Relaxed crystal structures

Bi2MgMnO6 (P21/c), relaxed in r2SCAN+U:
{"group": "P2_1/n", "cell": {"a": 5.365, "b": 5.633, "c": 7.722, "beta": 89.95}, "sites": [["Bi", "4e", 0.9926, 0.0548, 0.2594], ["Mg", "2b", 0.5, 0, 0], ["Mn", "2c", 0, 0.5, 0], ["O", "4e", 0.0839, 0.4702, 0.2395], ["O", "4e", 0.706, 0.3116, 0.0334], ["O", "4e", 0.1948, 0.2224, 0.9516]]}

Bi2MgMnO6 (P21/c), relaxed in r2SCAN+U:
{"group": "P2_1/c", "cell": {"a": 9.484, "b": 5.58, "c": 9.514, "beta": 110.37}, "sites": [["Bi", "4e", 0.1211, 0.0558, 0.3847], ["Bi", "4e", 0.3692, 0.5497, 0.6437], ["Mg", "4e", 0.2521, 0.5033, 0.2538], ["Mn", "2a", 0, 0, 0], ["Mn", "2d", 0.5, 0, 0.5], ["O", "4e", 0.0786, 0.1999, 0.5976], ["O", "4e", 0.1398, 0.6783, 0.658], ["O", "4e", 0.1449, 0.0272, 0.9041], ["O", "4e", 0.3346, 0.5311, 0.0718], ["O", "4e", 0.3841, 0.2087, 0.3418], ["O", "4e", 0.4232, 0.7424, 0.3617]]}
